Relaxed surfaces of MgLiAs (F-43m)

Miller indices refer to the conventional cell with roughly a = 6.2 Å. A slab's termination, or an adsorbate's site, needn't be the most stable one. Unless it was free, the lattice is the bulk crystal's, which may come from another functional.

A (111) slab (4 As, 4 Li and 4 Mg atoms), relaxed in r2SCAN+rVV10 with the first 6 atoms held:
12
Lattice="4.3471 0 0 -2.1736 3.7647 0 0 0 26.743" pbc="T T F"
Li 2.174 1.255 10.709
As 0 0 11.597
Mg 0 2.51 12.484
Li 0 0 14.259
As 0 2.51 15.146
Mg 2.174 1.255 16.034
Li 0 2.51 7.186
As 2.174 1.255 8.045
Mg 0 0 8.864
Li 0 2.51 17.724
As 2.174 1.255 18.816
Mg 0 0 19.407

A (110) slab (7 As, 7 Li and 7 Mg atoms), relaxed in r2SCAN+rVV10:
21
Lattice="4.3471 0 0 0 6.1478 0 0 0 27.3614" pbc="T T F"
As 2.174 1.565 7.111
Li 0 3.043 7.072
Mg 0 0.27 7.466
Mg 2.174 3.005 9.292
As 0 4.572 9.303
Li 2.174 6.109 9.36
As 2.174 1.514 11.516
Li 0 3.041 11.503
Mg 0 6.127 11.507
Mg 2.174 3.044 13.681
As 0 4.584 13.681
Li 2.174 6.124 13.681
As 2.174 1.514 15.846
Li 0 3.041 15.858
Mg 0 6.127 15.855
Li 2.174 6.109 18.002
Mg 2.174 3.005 18.069
As 0 4.572 18.058
Mg 0 0.27 19.896
As 2.174 1.565 20.251
Li 0 3.043 20.289

A (331) slab (10 As, 10 Li and 10 Mg atoms), relaxed in r2SCAN+rVV10 with the first 12 atoms held:
30
Lattice="4.3471 0 0 2.1736 9.4744 0 0 0 27.7188" pbc="T T F"
Li 4.347 3.989 11.391
As 2.174 2.493 11.744
Mg 4.347 0.997 12.096
Li 2.174 7.48 12.802
As 4.347 5.984 13.154
Mg 2.174 4.488 13.507
Li 2.174 1.496 14.212
As 0 0 14.565
Mg 4.347 7.978 14.917
Li 4.347 4.987 15.622
As 2.174 3.491 15.975
Mg 4.347 1.995 16.328
Li 4.347 3.134 7.09
As 2.174 1.576 7.464
Mg 4.347 0.407 8.071
Li 2.174 6.343 8.601
As 4.347 5.003 8.922
Mg 2.174 3.491 9.249
Li 2.174 0.517 9.979
As 2.174 8.472 10.319
Mg 4.347 6.961 10.619
Li 2.174 8.408 16.955
As 4.347 6.968 17.47
Mg 2.174 5.433 17.81
Li 2.174 2.584 18.423
As 4.347 1 18.848
Mg 4.347 9.139 18.825
Li 4.347 5.918 19.953
Mg 4.347 3.129 20.335
As 2.174 4.509 20.285

A (211) slab (20 As, 20 Li and 20 Mg atoms), relaxed in r2SCAN+rVV10 with the first 18 atoms held:
60
Lattice="8.6943 0 0 4.3471 10.6483 0 0 0 26.8691" pbc="T T F"
Mg 2.174 0 12.18
Mg 6.521 0 12.18
As 2.174 2.662 12.18
As 6.521 2.662 12.18
Li 2.174 5.324 12.18
Li 6.521 5.324 12.18
Mg 4.347 3.549 13.435
Mg 8.694 3.549 13.435
As 4.347 6.211 13.435
As 8.694 6.211 13.435
Li 4.347 8.874 13.435
Li 8.694 8.874 13.435
Li 2.174 1.775 14.689
Li 6.521 1.775 14.689
Mg 6.521 7.099 14.689
Mg 10.868 7.099 14.689
As 6.521 9.761 14.689
As 10.868 9.761 14.689
As 6.521 9.939 6.927
Li 2.174 2.044 6.985
Mg 6.521 7.585 7.495
As 4.294 2.684 8.371
As 8.747 2.684 8.371
Mg 0.384 0.192 8.521
Mg 3.963 0.192 8.521
Li 4.231 5.167 8.503
Li 8.811 5.167 8.503
Mg 6.521 3.34 9.468
As 6.521 6.148 9.562
As 10.868 6.202 9.642
Mg 2.174 3.486 9.675
Li 10.868 8.735 9.771
Li 6.521 8.868 9.886
Li 4.35 1.866 10.915
Li 8.691 1.866 10.915
Mg 4.306 7.053 10.892
Mg 8.735 7.053 10.892
As 4.321 9.739 10.887
As 8.721 9.739 10.887
Li 4.448 5.28 15.924
Li 8.594 5.28 15.924
As 4.342 2.65 15.961
As 8.699 2.65 15.961
Mg 4.339 10.613 15.988
Mg 8.702 10.613 15.988
Mg 2.174 3.706 16.808
As 10.868 6.213 17.198
Li 10.868 9.036 17.192
Mg 6.521 3.409 17.33
As 6.521 6.161 17.309
Li 6.521 9.297 17.543
Mg 4.333 7.352 18.062
Mg 8.708 7.352 18.062
As 4.318 9.815 18.489
As 8.724 9.815 18.489
Li 4.41 1.74 18.602
Li 8.631 1.74 18.602
Mg 6.521 0.117 19.495
Li 6.521 4.995 19.699
As 6.521 2.621 19.766
